Relaxed structures from a DFT study of an O vacancy holding one H in amorphous In-Ga-Zn oxide (In:Ga:Zn = 3:2:1)

They can include metastable forms and reference structures, such as a clean host or a free molecule. Learned potentials proposed many of the starting structures, and made any amorphous part.

A periodic cell (Ga24HIn36O101Zn12, charge +1), relaxed in r2SCAN:
174
Lattice="12.9878 0 0 0 12.9878 0 0 0 12.9878" pbc="T T T"
Ga 10.208 0.359 0.276
O 11.777 1.434 0.305
O 0.652 12.124 0.256
In 0.8 4.641 0.439
O 9.002 9.582 0.361
O 10.925 11.651 0.359
O 8.445 12.57 0.362
O 1.323 2.656 0.572
O 12.53 9.52 0.69
O 2.847 5.649 0.838
Ga 0.516 8.016 0.861
Ga 4.283 4.403 1.018
In 2.604 11.84 0.959
O 5.467 0.586 1.203
O 5.655 5.565 1.31
O 10.521 6.742 1.304
O 6.575 8.16 1.338
In 7.453 1.176 1.386
O 7.366 3.374 1.406
O 11.757 3.925 1.442
In 8.659 7.739 1.495
O 0.144 6.326 1.561
In 5.908 10.126 1.643
Ga 12.41 11.342 1.552
Zn 9.249 10.99 1.733
O 9.621 1.318 1.864
O 1.779 8.309 2.183
O 4.1 11.061 2.202
Ga 11.523 5.574 2.286
In 11.812 1.992 2.42
In 2.136 2.479 2.443
O 4.071 3.28 2.471
O 7.485 11.148 2.479
O 2.676 0.44 2.566
O 1.012 10.941 2.63
O 10.844 10.586 2.765
Ga 7.369 4.399 2.93
In 2.125 6.387 2.855
In 5.674 7.06 2.911
O 12.136 12.869 2.856
O 1.448 4.417 2.981
O 7.708 6.205 2.992
In 4.733 0.337 3.123
O 8.967 8.376 3.446
Ga 0.993 9.331 3.532
O 6.874 1.047 3.638
O 5.279 9.127 3.675
Zn 9.154 1.649 3.789
O 0.577 1.887 3.752
O 8.67 3.501 3.873
O 3.98 6.348 3.883
Ga 3.866 10.463 3.984
Zn 10.814 12.079 4.036
In 1.083 12.689 3.96
Zn 4.168 4.365 4.1
O 11.206 5.492 4.098
O 12.525 8.391 4.171
In 10.647 9.154 4.291
O 10.975 2.464 4.366
O 6.102 4.288 4.36
In 7.369 11.918 4.354
Ga 8.393 7.064 4.641
O 2.51 9.246 4.606
O 5.298 11.739 4.55
O 9.181 12.907 4.653
Ga 10.037 4.195 4.928
Zn 1.221 4.481 4.893
O 2.827 11.799 4.895
O 4.513 1.314 5.031
O 1.394 6.455 4.966
In 6.48 2.381 5.33
Zn 12.46 6.765 5.257
O 6.59 7.302 5.263
O 0.064 11.24 5.308
Ga 6.03 9.095 5.434
O 2.961 3.659 5.498
O 7.403 10.265 5.633
O 10.452 10.758 5.633
O 8.671 5.509 5.654
Ga 2.947 1.845 5.797
In 12.466 1.967 5.767
In 3 7.562 5.928
O 1.37 0.889 5.991
O 9.443 8.062 6.002
Zn 4.477 12.446 6.234
O 8.26 2.034 6.429
O 0.239 3.82 6.351
In 6.066 5.57 6.384
In 1.791 10.636 6.394
O 4.566 9.148 6.502
Zn 9.199 0.35 6.579
O 10.51 3.691 6.738
O 11.25 0.323 6.79
Ga 11.815 11.399 6.754
O 5.676 3.534 6.93
O 3.998 5.986 6.894
O 11.57 6.396 6.941
In 8.972 9.874 6.977
O 1.882 8.766 7.246
O 5.931 0.07 7.447
Ga 11.995 4.684 7.395
In 9.493 6.377 7.408
O 3.354 1.778 7.636
In 3.528 4.069 7.611
O 3.168 11.769 7.633
Ga 8.965 3.041 7.832
O 8.796 11.928 7.842
O 0.3 11.643 7.908
In 1.719 0.403 8.086
Zn 4.113 9.988 8.219
O 10.825 10.191 8.221
O 12.977 1.776 8.29
O 8.589 4.742 8.433
O 7.384 9.669 8.437
O 6.252 6.266 8.459
Ga 11.381 0.925 8.617
In 5.353 1.731 8.639
In 6.746 11.692 8.773
O 9.906 1.902 8.996
O 9.446 7.698 9.019
O 2.07 3.772 9.144
Zn 1.755 8.546 9.147
O 7.32 2.446 9.197
O 12.254 4.573 9.182
O 4.775 3.69 9.372
Ga 9.772 11.446 9.407
Ga 0.385 3.163 9.484
In 6.788 4.496 9.52
Ga 5.037 7.105 9.535
O 0.19 7.498 9.473
O 3.826 8.478 9.502
In 11.407 8.524 9.513
O 11.317 12.464 9.74
Ga 8.038 8.606 9.79
O 4.979 10.932 9.775
Ga 0.131 11.457 9.778
O 1.78 10.408 9.9
O 1.275 0.009 10.181
O 4.643 0.721 10.338
O 8.09 12.386 10.327
Zn 12.963 5.936 10.54
O 9.194 10.026 10.599
In 3.241 12.096 10.626
In 8.499 1.511 10.679
O 6.486 7.998 10.667
In 3.285 4.148 10.798
O 4.045 6.094 10.76
O 12.31 10.133 10.805
O 12.877 2.529 11.116
In 4.707 9.478 11.383
O 10.951 7.852 11.493
O 6.635 4.869 11.559
O 1.58 5.272 11.565
H 9.988 0.813 11.65
Zn 1.261 9.791 11.721
O 9.213 3.323 11.798
O 11.687 5.247 11.977
In 7.924 11.063 12.048
O 6.973 1.894 12.203
Ga 2.939 6.778 12.222
O 3.067 10.606 12.225
In 0.814 1.01 12.289
In 4.852 1.371 12.337
In 11.211 3.229 12.288
O 1.464 7.924 12.268
Ga 10.312 6.426 12.427
In 10.891 9.741 12.367
O 2.954 0.391 12.452
O 4.156 3.351 12.5
Ga 7.568 3.685 12.588
In 6.304 6.753 12.561
O 6.035 10.573 12.584
O 8.466 6.559 12.694
O 4.429 7.844 12.654

A periodic cell (Ga24HIn36O101Zn12, charge +1), relaxed in HSE06:
174
Lattice="12.9878 0 0 0 12.9878 0 0 0 12.9878" pbc="T T T"
Ga 10.203 0.354 0.276
O 11.769 1.434 0.304
O 0.674 12.136 0.278
In 0.837 4.63 0.44
O 9.02 9.583 0.364
O 10.937 11.653 0.372
O 8.444 12.559 0.371
O 1.333 2.65 0.582
O 12.571 9.528 0.665
O 2.851 5.654 0.828
Ga 0.534 8.007 0.855
Ga 4.285 4.407 0.998
In 2.628 11.863 0.967
O 5.474 0.597 1.217
O 5.642 5.583 1.25
O 10.5 6.705 1.298
O 6.582 8.17 1.336
In 7.456 1.189 1.373
O 7.366 3.385 1.397
O 11.789 3.909 1.415
O 0.149 6.314 1.519
In 8.659 7.742 1.494
In 5.912 10.124 1.637
Ga 12.419 11.351 1.562
Zn 9.251 10.987 1.734
O 9.611 1.309 1.858
Ga 11.543 5.557 2.249
O 1.762 8.282 2.207
O 4.098 11.023 2.192
In 11.82 1.982 2.409
In 2.146 2.474 2.443
O 4.067 3.28 2.442
O 7.485 11.117 2.489
O 2.708 0.441 2.578
O 1.005 10.933 2.646
O 10.842 10.583 2.776
Ga 7.399 4.39 2.939
In 2.145 6.374 2.861
In 5.664 7.051 2.859
O 12.142 12.868 2.857
O 1.474 4.417 2.981
O 7.661 6.21 3
In 4.754 0.355 3.139
O 9.014 8.327 3.442
Ga 0.993 9.324 3.541
O 6.875 1.054 3.649
O 0.596 1.866 3.731
O 5.281 9.104 3.69
Zn 9.153 1.651 3.787
O 8.746 3.524 3.82
O 4.012 6.312 3.839
Ga 3.873 10.457 3.979
Zn 10.818 12.081 4.042
In 1.095 12.685 3.951
Zn 4.197 4.338 4.082
O 11.303 5.45 4.062
O 12.521 8.418 4.209
O 11.002 2.439 4.348
O 6.13 4.246 4.346
In 10.643 9.164 4.306
In 7.364 11.911 4.342
O 5.295 11.748 4.537
Ga 8.395 7.055 4.641
O 2.508 9.249 4.617
O 9.168 12.9 4.65
Ga 10.094 4.205 4.898
Zn 1.256 4.489 4.902
O 2.828 11.791 4.885
O 1.417 6.465 4.965
O 4.52 1.313 5.051
Zn 12.465 6.753 5.232
O 6.623 7.285 5.337
O 0.065 11.279 5.324
In 6.462 2.389 5.353
Ga 6.03 9.072 5.442
O 2.98 3.647 5.5
O 8.809 5.525 5.599
O 7.39 10.265 5.623
O 10.46 10.763 5.643
In 12.479 1.959 5.744
Ga 2.952 1.843 5.812
O 1.374 0.897 5.995
In 2.966 7.593 5.965
O 9.435 8.09 6.012
Zn 4.482 12.442 6.242
O 0.241 3.801 6.331
O 8.237 2.038 6.424
In 5.967 5.615 6.417
In 1.781 10.661 6.384
O 4.569 9.123 6.513
Zn 9.19 0.352 6.573
O 10.531 3.661 6.716
O 11.249 0.336 6.784
Ga 11.81 11.415 6.765
O 5.652 3.587 6.917
O 3.922 5.987 6.898
O 11.578 6.365 6.922
In 8.959 9.895 6.968
O 1.907 8.822 7.28
Ga 12.003 4.66 7.38
In 9.513 6.393 7.386
O 5.905 0.062 7.495
O 3.349 1.769 7.649
In 3.521 4.055 7.621
O 3.146 11.774 7.622
Ga 8.982 3.06 7.793
O 8.784 11.934 7.843
O 0.288 11.646 7.919
In 1.706 0.399 8.086
Zn 4.068 9.97 8.227
O 10.804 10.193 8.228
O 12.975 1.765 8.309
O 8.555 4.751 8.369
O 7.388 9.681 8.433
O 6.186 6.247 8.476
Ga 11.365 0.938 8.607
In 5.328 1.708 8.689
In 6.736 11.681 8.792
O 9.882 1.908 8.973
O 9.442 7.686 9.019
O 7.286 2.44 9.212
O 2.071 3.76 9.152
O 12.271 4.557 9.162
Zn 1.716 8.565 9.177
O 4.758 3.676 9.371
Ga 9.761 11.446 9.401
Ga 0.387 3.149 9.496
In 6.775 4.483 9.494
O 0.147 7.515 9.484
O 3.811 8.476 9.537
In 11.378 8.545 9.536
Ga 5.028 7.116 9.578
O 11.297 12.477 9.722
Ga 8.04 8.611 9.777
O 4.956 10.934 9.774
Ga 0.117 11.469 9.785
O 1.752 10.418 9.944
O 1.281 0.01 10.181
O 8.072 12.388 10.329
O 4.629 0.71 10.376
Zn 12.941 5.927 10.529
O 9.169 10.034 10.594
In 3.227 12.103 10.645
In 8.486 1.511 10.668
O 6.491 7.999 10.654
In 3.275 4.158 10.796
O 4.039 6.087 10.785
O 12.272 10.159 10.804
O 12.879 2.525 11.131
In 4.703 9.501 11.388
O 6.676 4.874 11.528
O 10.928 7.877 11.507
H 9.974 0.79 11.64
O 1.561 5.265 11.566
O 9.216 3.283 11.811
Zn 1.248 9.828 11.773
O 11.625 5.244 11.935
In 7.932 11.066 12.051
O 6.963 1.889 12.208
Ga 2.957 6.794 12.231
O 3.082 10.633 12.237
In 0.814 1.015 12.306
In 11.213 3.232 12.29
O 1.496 7.943 12.276
In 4.843 1.378 12.357
Ga 10.293 6.437 12.417
In 10.902 9.75 12.387
O 2.949 0.404 12.467
O 4.148 3.353 12.484
In 6.318 6.758 12.539
Ga 7.566 3.677 12.575
O 4.454 7.856 12.631
O 6.057 10.558 12.582
O 8.456 6.591 12.694

A periodic cell (Ga24In36O102Zn12), relaxed in r2SCAN:
174
Lattice="12.9878 0 0 0 12.9878 0 0 0 12.9878" pbc="T T T"
O 0.614 11.944 0.12
In 0.341 4.439 0.2
O 10.618 11.481 0.297
O 8.985 9.342 0.389
Ga 10.373 0.343 0.51
O 12.385 9.461 0.72
O 0.756 2.443 0.79
O 2.908 5.754 0.919
Ga 0.463 8.031 0.938
In 2.611 11.877 0.856
Ga 4.256 4.461 1.058
O 5.506 0.595 1.162
In 7.447 1.398 1.206
O 10.59 6.806 1.319
O 5.654 5.582 1.419
O 6.616 8.126 1.374
O 7.52 3.555 1.458
O 0.153 6.243 1.472
Ga 12.38 11.26 1.456
O 11.623 4.046 1.554
In 8.66 7.564 1.595
In 5.94 10.152 1.604
O 9.508 1.446 1.799
Zn 9.371 10.6 1.831
O 11.751 0.108 2.012
O 3.978 10.837 2.016
O 7.619 11.312 2.165
In 11.958 2.18 2.32
In 2.128 2.487 2.34
O 1.625 8.328 2.33
Ga 11.551 5.677 2.403
O 2.789 0.449 2.5
O 4.078 3.246 2.471
O 0.871 11.001 2.724
In 1.998 6.34 2.808
O 10.978 10.652 2.845
Ga 7.359 4.445 3.042
In 5.636 7.115 3.01
In 4.835 0.62 3.116
O 1.498 4.351 3.107
O 7.711 6.252 3.138
O 8.969 8.457 3.473
O 6.957 1.2 3.588
O 0.612 1.776 3.637
O 5.363 9.234 3.606
Zn 9.129 1.704 3.68
Zn 10.883 12.378 3.731
Ga 0.875 9.353 3.765
Ga 3.866 10.464 3.842
O 3.883 6.365 3.885
O 12.368 8.11 3.919
In 1.306 12.721 3.94
O 8.561 3.519 4.14
Zn 4.117 4.358 4.124
In 7.439 12.015 4.118
O 11.073 5.506 4.185
O 5.354 11.851 4.247
O 11.007 2.465 4.276
O 6.038 4.33 4.39
In 10.692 9.182 4.357
O 2.652 9.15 4.592
O 9.237 12.951 4.558
Ga 8.311 7.208 4.766
Ga 10.15 4.036 4.919
O 2.899 11.719 4.915
O 12.41 12.675 4.882
Zn 1.201 4.397 5
O 1.259 6.374 5.032
O 4.646 1.432 5.064
Zn 12.329 6.767 5.333
O 6.458 7.521 5.266
In 6.608 2.464 5.399
Ga 6.114 9.355 5.37
O 7.615 10.379 5.433
O 0.273 10.138 5.451
O 2.986 3.699 5.599
In 12.483 1.718 5.651
In 2.97 7.356 5.748
O 10.515 10.742 5.708
O 1.555 0.919 5.946
Ga 3.109 1.879 5.901
O 8.241 5.674 5.911
O 9.487 8.03 6.045
Zn 4.631 12.152 6.219
O 0.068 3.657 6.311
Ga 12.105 11.433 6.261
Zn 9.234 0.25 6.508
In 6.182 5.637 6.452
O 4.871 10.079 6.472
In 2.037 10.474 6.473
O 8.268 1.938 6.603
O 10.314 3.808 6.773
O 4.127 6.024 6.834
O 11.124 0.547 6.908
O 5.757 3.557 7.039
In 9.031 9.885 6.973
O 11.531 6.334 7.055
O 2.499 8.65 7.347
Ga 11.905 4.575 7.397
O 5.905 0.032 7.452
In 9.424 6.277 7.511
In 3.683 4.139 7.65
O 0.256 11.645 7.719
O 3.146 11.808 7.739
O 3.349 1.861 7.758
O 8.8 11.886 7.837
In 1.712 0.345 8.018
Ga 8.925 2.94 8.023
O 0.082 1.706 8.347
Zn 4.203 9.834 8.264
O 7.404 9.592 8.415
O 10.665 9.975 8.412
O 6.217 6.202 8.6
Ga 11.402 0.905 8.666
In 5.34 1.683 8.65
O 8.615 4.645 8.655
In 6.769 11.635 8.727
O 2.088 4.17 9.041
O 12.177 4.379 9.207
O 9.387 7.518 9.169
Zn 1.82 8.414 9.15
O 10.132 2.082 9.34
O 7.327 2.34 9.253
Ga 0.607 3.168 9.322
O 0.218 7.395 9.406
Ga 9.775 11.36 9.408
O 4.753 3.649 9.505
In 11.385 8.359 9.517
In 6.768 4.416 9.64
O 3.911 8.455 9.643
Ga 0.045 11.328 9.621
Ga 5.103 7.08 9.726
O 11.323 12.389 9.72
Ga 8.055 8.602 9.83
O 1.682 10.284 9.761
O 5.009 10.927 9.759
O 1.206 12.857 10.129
O 8.095 12.342 10.279
O 4.635 0.703 10.372
Zn 0.023 5.849 10.472
In 3.224 12.097 10.468
O 9.143 9.992 10.708
In 3.214 4.238 10.848
O 6.532 8.006 10.79
O 12.285 10.023 10.782
In 8.178 1.403 10.946
O 4.037 6.14 10.962
O 0.293 2.725 11.07
In 11.073 3.059 11.148
In 4.78 9.567 11.418
O 10.948 7.645 11.514
O 6.513 4.971 11.629
O 9.08 3.226 11.708
O 1.51 5.313 11.665
Zn 1.235 9.843 11.663
O 11.624 5.006 11.872
O 3.078 10.693 12.077
In 0.635 0.898 12.152
In 8.089 11.18 12.18
O 11.441 1.318 12.347
O 6.716 2.193 12.263
In 10.832 9.58 12.302
O 2.814 0.482 12.426
In 4.723 1.447 12.352
Ga 2.918 6.88 12.378
O 1.46 8.026 12.359
Ga 10.364 6.232 12.51
O 3.845 3.356 12.619
O 6.166 10.641 12.581
O 8.578 0.164 12.735
Ga 7.779 4.129 12.692
In 6.183 6.8 12.661
O 4.412 7.995 12.757
O 8.534 6.001 12.905

A periodic cell (Ga24HIn36O101Zn12, charge +1), relaxed in r2SCAN:
174
Lattice="12.9878 0 0 0 12.9878 0 0 0 12.9878" pbc="T T T"
In 0.581 4.577 0.31
O 8.956 9.38 0.346
O 10.628 11.498 0.345
O 0.574 12.033 0.266
Ga 10.257 0.294 0.676
O 0.83 2.548 0.806
O 12.36 9.515 0.766
In 2.599 11.892 0.817
O 2.767 5.659 0.891
Ga 4.197 4.409 1.031
Ga 0.48 8.129 0.969
O 5.432 0.505 1.136
In 7.338 1.387 1.218
O 10.589 6.922 1.294
O 6.563 8.128 1.276
O 7.392 3.562 1.392
O 5.536 5.604 1.353
O 11.628 4.073 1.477
O 0.156 6.333 1.494
In 8.598 7.57 1.527
Ga 12.316 11.303 1.547
In 5.898 10.17 1.572
Zn 9.312 10.589 1.839
O 9.338 1.376 1.889
O 3.926 10.854 2.001
O 11.648 0.075 2.232
In 11.953 2.159 2.212
O 7.569 11.325 2.152
Ga 11.541 5.724 2.304
In 2.119 2.447 2.403
O 1.652 8.388 2.354
O 4.059 3.222 2.466
O 2.708 0.409 2.581
In 1.977 6.383 2.822
In 5.582 7.147 2.933
O 10.879 10.663 2.895
O 0.741 11.027 2.889
Ga 7.326 4.461 2.978
In 4.76 0.542 3.08
O 1.484 4.367 3.085
O 7.611 6.281 3.08
O 8.858 8.466 3.412
O 6.858 1.202 3.548
O 5.33 9.246 3.544
O 0.543 1.753 3.643
Zn 9.063 1.744 3.782
Ga 0.885 9.376 3.83
Ga 3.827 10.491 3.829
O 8.681 3.656 3.91
O 3.867 6.377 3.862
O 12.378 8.199 3.935
Zn 10.828 12.331 3.927
Zn 4.087 4.384 4.074
O 11.166 5.622 4.092
In 7.416 12.047 4.097
In 1.196 12.725 4.055
O 11.015 2.499 4.243
O 5.328 11.813 4.241
O 6.013 4.322 4.325
In 10.599 9.12 4.292
O 2.675 9.171 4.613
O 9.173 0.002 4.684
Ga 10.237 4.15 4.697
Ga 8.196 7.221 4.723
Zn 1.215 4.45 4.975
O 1.272 6.422 5.013
O 2.877 11.747 4.962
O 4.54 1.333 5.06
In 6.36 2.46 5.317
Zn 12.357 6.86 5.322
O 6.365 7.553 5.25
Ga 6.08 9.396 5.302
O 12.231 12.769 5.25
O 7.597 10.388 5.394
In 12.475 1.851 5.632
O 2.98 3.709 5.566
O 0.377 10.118 5.586
In 3.002 7.363 5.726
O 10.523 10.676 5.684
Ga 3.052 1.897 5.904
O 8.136 5.708 5.883
O 1.484 0.975 5.958
O 9.439 8.014 5.963
Zn 4.611 12.214 6.196
O 8.114 2.063 6.278
O 0.094 3.737 6.314
Ga 12.11 11.218 6.364
In 6.126 5.644 6.45
O 4.866 10.116 6.465
Zn 8.996 0.328 6.611
O 10.337 4.142 6.556
In 2.158 10.502 6.564
O 4.089 6.03 6.876
In 9.001 9.855 6.932
O 5.676 3.572 7.003
O 11.578 6.504 7.056
O 5.913 0.022 7.426
Ga 11.967 4.742 7.352
In 9.426 6.258 7.419
O 2.599 8.641 7.354
O 10.29 1.546 7.546
Ga 9.055 3.025 7.515
O 3.312 1.875 7.749
In 3.654 4.119 7.658
O 0.137 11.744 7.796
O 8.762 11.844 7.801
O 3.081 11.953 7.822
In 1.59 0.431 8.036
Zn 4.396 9.515 8.206
O 12.929 1.748 8.331
O 7.379 9.536 8.369
O 10.682 10.005 8.36
O 8.694 4.499 8.535
O 6.268 6.123 8.6
In 5.294 1.627 8.671
In 6.729 11.582 8.691
Ga 11.295 1.127 9.005
O 2.067 4.083 9.068
O 12.184 4.485 9.142
O 9.384 7.499 9.089
Zn 1.833 8.382 9.112
O 7.32 2.205 9.229
Ga 0.502 3.201 9.365
O 0.217 7.434 9.421
Ga 9.728 11.352 9.38
O 4.776 3.605 9.492
In 11.369 8.371 9.467
In 6.852 4.286 9.557
Ga 5.153 6.966 9.748
O 3.911 8.31 9.655
O 1.654 10.274 9.67
O 5.004 10.772 9.656
Ga 12.98 11.384 9.651
O 11.217 12.435 9.73
Ga 8.049 8.559 9.795
H 10.62 2.087 10.1
In 3.186 11.933 10.171
O 1.15 12.869 10.163
O 4.543 0.583 10.338
O 8.04 12.298 10.251
Zn 12.985 5.874 10.467
O 9.131 9.969 10.654
In 3.242 4.193 10.823
O 6.527 7.98 10.776
O 12.286 10.065 10.788
In 8.038 1.339 10.988
O 0.21 2.689 11.101
O 4.145 6.06 11.057
In 4.731 9.535 11.409
O 6.615 4.964 11.53
O 10.911 7.712 11.465
O 1.554 5.359 11.588
Zn 1.248 9.79 11.568
O 9.061 3.136 11.747
In 11.131 3.105 11.73
O 11.712 5.109 11.932
O 3.03 10.732 11.978
In 8.048 11.135 12.146
In 0.69 0.929 12.227
In 4.654 1.366 12.316
O 6.612 2.124 12.257
Ga 2.86 6.838 12.342
In 10.842 9.624 12.308
O 1.421 8.027 12.363
O 2.755 0.564 12.549
Ga 10.397 6.312 12.497
O 6.11 10.638 12.543
O 3.831 3.319 12.589
In 6.072 6.751 12.598
O 8.552 0.124 12.726
Ga 7.807 4.164 12.679
O 4.314 7.988 12.757
O 11.513 1.408 12.858
O 8.595 5.965 12.912

A periodic cell (Ga24HIn36O101Zn12, charge +1), relaxed in HSE06:
174
Lattice="12.9878 0 0 0 12.9878 0 0 0 12.9878" pbc="T T T"
In 0.561 4.579 0.275
O 0.589 12.057 0.299
O 8.966 9.377 0.359
O 10.639 11.5 0.361
Ga 10.25 0.295 0.67
O 0.843 2.57 0.801
O 12.362 9.516 0.782
In 2.617 11.902 0.805
O 2.769 5.67 0.878
Ga 4.196 4.422 1.008
Ga 0.484 8.13 0.978
O 5.431 0.524 1.148
In 7.324 1.4 1.202
O 5.53 5.62 1.326
O 10.58 6.894 1.297
O 6.575 8.12 1.282
O 7.407 3.574 1.384
O 11.644 4.061 1.459
O 0.157 6.324 1.478
In 8.607 7.571 1.541
In 5.912 10.154 1.567
Ga 12.319 11.312 1.557
Zn 9.322 10.597 1.833
O 9.288 1.325 1.886
O 3.934 10.84 1.972
O 11.634 0.086 2.221
In 11.989 2.151 2.171
O 7.567 11.299 2.16
Ga 11.55 5.702 2.288
In 2.142 2.446 2.377
O 4.058 3.239 2.438
O 1.624 8.362 2.386
O 2.742 0.417 2.594
In 1.98 6.362 2.808
In 5.591 7.135 2.924
O 10.867 10.675 2.916
O 0.732 11.025 2.906
Ga 7.345 4.456 2.981
In 4.782 0.536 3.092
O 1.516 4.356 3.098
O 7.6 6.28 3.088
O 8.883 8.435 3.426
O 5.337 9.237 3.532
O 6.857 1.199 3.563
O 0.571 1.727 3.596
Zn 9.055 1.74 3.767
O 3.872 6.378 3.838
Ga 3.845 10.483 3.796
O 8.704 3.659 3.908
Ga 0.885 9.381 3.852
Zn 10.836 12.355 3.923
O 12.37 8.244 4.013
In 1.236 12.713 4.041
Zn 4.097 4.38 4.061
O 11.199 5.594 4.075
In 7.437 12.048 4.082
O 11.038 2.487 4.193
O 5.357 11.802 4.22
O 6.023 4.297 4.303
In 10.585 9.145 4.315
O 2.695 9.168 4.604
O 9.175 0.001 4.693
Ga 10.271 4.127 4.68
Ga 8.188 7.228 4.741
O 2.92 11.745 4.929
Zn 1.255 4.457 4.992
O 1.281 6.421 5.007
O 4.561 1.312 5.079
O 12.26 12.782 5.221
In 6.358 2.468 5.324
Zn 12.357 6.838 5.321
O 6.362 7.567 5.257
Ga 6.087 9.408 5.288
O 7.602 10.397 5.393
In 12.531 1.857 5.532
O 3.002 3.688 5.568
O 0.447 10.175 5.614
In 3.008 7.347 5.704
O 10.56 10.668 5.727
O 1.504 0.969 5.937
Ga 3.075 1.884 5.919
O 8.122 5.731 5.909
O 9.422 8.031 5.983
Zn 4.657 12.226 6.168
O 8.09 2.057 6.288
O 0.078 3.719 6.275
Ga 12.152 11.253 6.35
O 10.332 4.1 6.535
In 6.123 5.656 6.47
O 4.863 10.12 6.456
In 2.266 10.474 6.512
Zn 8.991 0.329 6.623
O 4.082 6.011 6.841
In 9.003 9.869 6.944
O 5.671 3.599 6.986
O 11.552 6.452 7.037
Ga 11.95 4.697 7.337
O 2.628 8.619 7.335
In 9.422 6.265 7.43
O 5.883 0.012 7.476
Ga 9.046 3.027 7.503
O 10.227 1.536 7.62
In 3.666 4.111 7.656
O 3.304 1.864 7.757
O 0.027 11.833 7.841
O 8.747 11.839 7.813
O 3.033 11.946 7.818
In 1.55 0.416 8.016
Zn 4.433 9.494 8.209
O 12.931 1.749 8.354
O 7.375 9.54 8.377
O 10.635 9.994 8.411
O 8.671 4.495 8.518
O 6.231 6.112 8.61
In 5.256 1.606 8.717
In 6.728 11.578 8.702
Ga 11.301 1.115 9.013
O 2.075 4.068 9.067
O 12.207 4.476 9.122
O 9.376 7.488 9.105
Zn 1.798 8.402 9.062
O 7.26 2.206 9.266
Ga 0.511 3.191 9.38
O 0.182 7.458 9.418
Ga 9.706 11.36 9.399
O 4.761 3.605 9.484
In 11.343 8.387 9.503
In 6.834 4.282 9.552
O 3.921 8.315 9.658
O 1.616 10.276 9.658
O 4.996 10.776 9.653
Ga 12.947 11.403 9.672
Ga 5.153 6.971 9.775
Ga 8.05 8.564 9.799
O 11.174 12.451 9.789
H 10.646 2.118 10.106
In 3.162 11.913 10.128
O 1.143 12.865 10.177
O 8.008 12.303 10.254
O 4.483 0.576 10.363
Zn 12.984 5.87 10.435
O 9.101 9.978 10.675
In 3.237 4.207 10.813
O 6.534 7.972 10.778
O 12.272 10.08 10.813
In 8.018 1.339 10.993
O 0.211 2.688 11.117
O 4.13 6.062 11.06
In 4.719 9.552 11.406
O 6.63 4.976 11.52
O 10.897 7.73 11.485
O 1.541 5.363 11.579
Zn 1.244 9.787 11.557
In 11.119 3.095 11.719
O 9.05 3.123 11.758
O 11.683 5.099 11.913
O 3.024 10.755 11.954
In 8.034 11.139 12.141
In 0.7 0.935 12.235
In 4.637 1.371 12.326
O 6.593 2.095 12.262
Ga 2.871 6.849 12.346
In 10.844 9.632 12.334
O 1.441 8.044 12.385
Ga 10.392 6.314 12.495
O 6.116 10.614 12.546
O 2.745 0.607 12.616
O 3.84 3.335 12.564
In 6.088 6.763 12.597
O 8.56 0.109 12.703
Ga 7.82 4.186 12.676
O 4.333 7.995 12.732
O 11.51 1.428 12.88
O 8.593 5.98 12.911
